Relaxed structures: I4/mmm Ba4As2O(001) on P63mc ZnO(10-10)

3 cells of Ba4As2O(001) on 5 of ZnO(10-10), with [010] along [0001]; the film is strained by +4.9% and +1.3% in the plane and −1.6% along its normal. The learned potential PET-MAD placed the film on the substrate, for up to three pairs of terminations. DFT then relaxed up to 6 Å on each side of the interface, with the rest of the substrate held and the rest of the film rigid, and the same atoms of each slab alone.

The interface (18 As, 36 Ba, 89 O and 80 Zn atoms), relaxed in r2SCAN+rVV10:
223
Lattice="0 5.2019 0 -16.1602 0 0 0 0 60.48" pbc="T T F"
O -14.547 3.217 7.577
O -11.315 3.217 7.577
O -8.083 3.217 7.577
O -4.851 3.217 7.577
O -1.619 3.217 7.577
Zn -14.551 5.027 7.901
Zn -11.319 5.027 7.901
Zn -8.087 5.027 7.901
Zn -4.855 5.027 7.901
Zn -1.623 5.027 7.901
Zn -12.931 2.608 8.379
Zn -9.699 2.608 8.379
Zn -6.467 2.608 8.379
Zn -3.235 2.608 8.379
Zn -0.003 2.608 8.379
O -12.935 0.644 8.506
O -9.703 0.644 8.506
O -6.471 0.644 8.506
O -3.239 0.644 8.506
O -0.007 0.644 8.506
O -12.929 3.235 10.335
O -9.697 3.235 10.335
O -6.465 3.235 10.335
O -3.233 3.235 10.335
O -0.001 3.235 10.335
Zn -12.93 5.194 10.408
Zn -9.698 5.194 10.408
Zn -6.465 5.194 10.408
Zn -3.233 5.194 10.408
Zn -0.002 5.194 10.408
O -14.545 0.644 11.285
O -11.313 0.644 11.285
O -8.081 0.644 11.285
O -4.849 0.644 11.285
O -1.617 0.644 11.285
Zn -14.545 2.624 11.253
Zn -11.313 2.624 11.253
Zn -8.081 2.624 11.253
Zn -4.849 2.624 11.253
Zn -1.617 2.624 11.253
Zn -14.544 0.002 13.139
Zn -11.312 0.002 13.139
Zn -8.08 0.002 13.139
Zn -4.848 0.002 13.139
Zn -1.616 0.002 13.139
O -14.544 3.228 13.139
O -11.312 3.228 13.139
O -8.08 3.228 13.139
O -4.848 3.228 13.139
O -1.616 3.228 13.139
O -12.928 0.627 14.072
O -9.696 0.627 14.072
O -6.464 0.627 14.072
O -3.232 0.627 14.072
O 0 0.627 14.072
Zn -12.928 2.603 14.072
Zn -9.696 2.603 14.072
Zn -6.464 2.603 14.072
Zn -3.232 2.603 14.072
Zn 0 2.603 14.072
Zn -12.928 0.002 15.938
Zn -9.696 0.002 15.938
Zn -6.464 0.002 15.938
Zn -3.232 0.002 15.938
Zn 0 0.002 15.938
O -12.928 3.228 15.938
O -9.696 3.228 15.938
O -6.464 3.228 15.938
O -3.232 3.228 15.938
O 0 3.228 15.938
O -14.544 0.627 16.871
O -11.312 0.627 16.871
O -8.08 0.627 16.871
O -4.848 0.627 16.871
O -1.616 0.627 16.871
Zn -14.544 2.603 16.871
Zn -11.312 2.603 16.871
Zn -8.08 2.603 16.871
Zn -4.848 2.603 16.871
Zn -1.616 2.603 16.871
Zn -14.544 0.002 18.737
Zn -11.312 0.002 18.737
Zn -8.08 0.002 18.737
Zn -4.848 0.002 18.737
Zn -1.616 0.002 18.737
O -14.544 3.228 18.737
O -11.312 3.228 18.737
O -8.08 3.228 18.737
O -4.848 3.228 18.737
O -1.616 3.228 18.737
O -12.928 0.627 19.67
O -9.696 0.627 19.67
O -6.464 0.627 19.67
O -3.232 0.627 19.67
O 0 0.627 19.67
Zn -12.928 2.603 19.67
Zn -9.696 2.603 19.67
Zn -6.464 2.603 19.67
Zn -3.232 2.603 19.67
Zn 0 2.603 19.67
Zn -12.928 0.002 21.536
Zn -9.696 0.002 21.536
Zn -6.464 0.002 21.536
Zn -3.232 0.002 21.536
Zn 0 0.002 21.536
O -12.928 3.228 21.536
O -9.696 3.228 21.536
O -6.464 3.228 21.536
O -3.232 3.228 21.536
O 0 3.228 21.536
O -14.544 0.627 22.469
O -11.312 0.627 22.469
O -8.08 0.627 22.469
O -4.848 0.627 22.469
O -1.616 0.627 22.469
Zn -14.544 2.603 22.469
Zn -11.312 2.603 22.469
Zn -8.08 2.603 22.469
Zn -4.848 2.603 22.469
Zn -1.616 2.603 22.469
Zn -14.543 5.179 24.33
Zn -11.3 5.181 24.3
Zn -8.04 5.179 24.314
Zn -4.89 5.18 24.318
Zn -1.639 5.176 24.295
O -14.55 3.195 24.359
O -11.244 3.212 24.356
O -8.105 3.209 24.351
O -4.827 3.209 24.352
O -1.687 3.208 24.361
O -12.916 0.598 25.223
O -9.683 0.648 25.157
O -3.246 0.64 25.171
O -0.021 0.599 25.212
Zn -12.866 2.565 25.195
Zn -6.468 2.564 25.243
Zn -0.065 2.567 25.207
O -6.466 0.598 25.276
Zn -9.66 2.601 25.413
Zn -3.276 2.597 25.411
Zn -9.664 5.137 26.926
Zn -3.257 5.131 26.944
O -12.864 3.18 27.095
O -6.475 3.214 27.067
O -0.071 3.172 27.122
Zn -12.803 5.158 27.092
Zn -0.144 5.152 27.061
Zn -6.475 5.178 27.2
O -9.663 3.182 27.358
O -3.28 3.172 27.357
Zn -14.538 2.437 27.543
O -14.557 0.562 27.821
O -1.709 0.538 28.005
O -11.213 0.566 27.966
O -8.146 0.595 27.974
O -4.796 0.593 27.964
Zn -7.918 2.525 28.219
Zn -5.035 2.521 28.208
Zn -11.375 2.509 28.295
Zn -1.583 2.496 28.305
Ba -9.617 0.01 29.912
Ba -3.406 0.005 29.934
Ba -14.737 5.109 30.132
As -6.492 2.793 30.432
As -11.987 2.726 30.698
As -1.088 2.691 30.738
Ba -6.537 0.112 32.79
Ba -9.174 2.692 32.845
Ba -3.916 2.689 32.839
Ba -14.599 2.668 32.934
Ba -11.911 0.099 33.016
O -9.235 0.091 33.044
O -14.627 0.076 33.108
O -3.842 0.088 33.063
Ba -1.174 0.094 33.079
As -11.925 2.691 35.163
As -6.538 2.691 35.163
As -1.151 2.691 35.163
Ba -14.619 0.091 35.84
Ba -9.232 0.091 35.84
Ba -3.846 0.091 35.84
Ba -11.926 2.691 38.401
Ba -6.539 2.691 38.401
Ba -1.152 2.691 38.401
As -14.618 0.09 39.078
As -9.231 0.09 39.078
As -3.845 0.09 39.078
Ba -11.925 0.091 41.362
Ba -6.539 0.091 41.362
Ba -1.152 0.091 41.362
Ba -14.619 2.69 41.364
O -11.926 2.692 41.364
Ba -9.232 2.69 41.364
O -6.539 2.692 41.364
Ba -3.845 2.69 41.364
O -1.153 2.692 41.364
As -14.618 0.09 43.649
As -9.231 0.09 43.649
As -3.845 0.09 43.649
Ba -11.926 2.692 44.326
Ba -6.539 2.692 44.326
Ba -1.152 2.692 44.326
Ba -14.619 0.09 46.887
Ba -9.232 0.09 46.887
Ba -3.846 0.09 46.887
As -11.925 2.691 47.564
As -6.538 2.691 47.564
As -1.151 2.691 47.564
Ba -11.92 0.092 50.01
Ba -6.533 0.092 50.01
Ba -1.146 0.092 50.01
Ba -14.615 2.694 49.954
Ba -9.228 2.694 49.954
Ba -3.842 2.694 49.954
O -14.613 0.095 50.325
O -9.226 0.095 50.325
O -3.84 0.095 50.325
As -11.921 2.684 52.17
As -6.534 2.684 52.17
As -1.147 2.684 52.17
Ba -14.613 0.109 52.871
Ba -9.226 0.109 52.871
Ba -3.839 0.109 52.871

The strained slab of I4/mmm Ba4As2O(001) alone (18 As, 36 Ba and 9 O atoms), relaxed in r2SCAN+rVV10:
63
Lattice="0 5.2019 0 -16.1602 0 0 0 0 38.4" pbc="T T F"
Ba -14.624 0.094 7.747
Ba -9.233 0.09 7.748
Ba -3.86 0.099 7.749
As -11.941 2.68 8.4
As -6.554 2.68 8.4
As -1.168 2.68 8.401
O -14.63 0.085 10.288
O -9.242 0.084 10.289
O -3.859 0.087 10.29
Ba -11.939 0.082 10.561
Ba -6.552 0.082 10.569
Ba -1.165 0.083 10.56
Ba -14.637 2.687 10.623
Ba -9.251 2.685 10.621
Ba -3.859 2.688 10.622
As -11.935 2.683 13.008
As -6.549 2.683 13.008
As -1.162 2.683 13.008
Ba -14.63 0.084 13.685
Ba -9.243 0.084 13.685
Ba -3.856 0.084 13.685
Ba -11.936 2.684 16.246
Ba -6.55 2.684 16.246
Ba -1.163 2.684 16.246
As -14.629 0.083 16.924
As -9.242 0.083 16.924
As -3.855 0.083 16.924
Ba -11.936 0.084 19.207
Ba -6.549 0.084 19.207
Ba -1.163 0.084 19.207
Ba -14.629 2.682 19.209
O -11.937 2.684 19.209
Ba -9.242 2.682 19.209
O -6.55 2.684 19.209
Ba -3.856 2.682 19.209
O -1.163 2.684 19.209
As -14.629 0.083 21.494
As -9.242 0.083 21.494
As -3.855 0.083 21.494
Ba -11.936 2.684 22.171
Ba -6.55 2.684 22.171
Ba -1.163 2.684 22.171
Ba -14.63 0.083 24.732
Ba -9.243 0.083 24.732
Ba -3.856 0.083 24.732
As -11.935 2.684 25.41
As -6.549 2.684 25.41
As -1.162 2.684 25.41
Ba -14.626 2.686 27.8
Ba -9.239 2.686 27.8
Ba -3.852 2.686 27.8
Ba -11.93 0.085 27.856
Ba -6.544 0.085 27.856
Ba -1.157 0.085 27.856
O -14.624 0.088 28.17
O -9.237 0.088 28.17
O -3.85 0.088 28.17
As -11.931 2.677 30.016
As -6.545 2.677 30.016
As -1.158 2.677 30.016
Ba -14.623 0.102 30.716
Ba -9.236 0.102 30.716
Ba -3.85 0.102 30.716
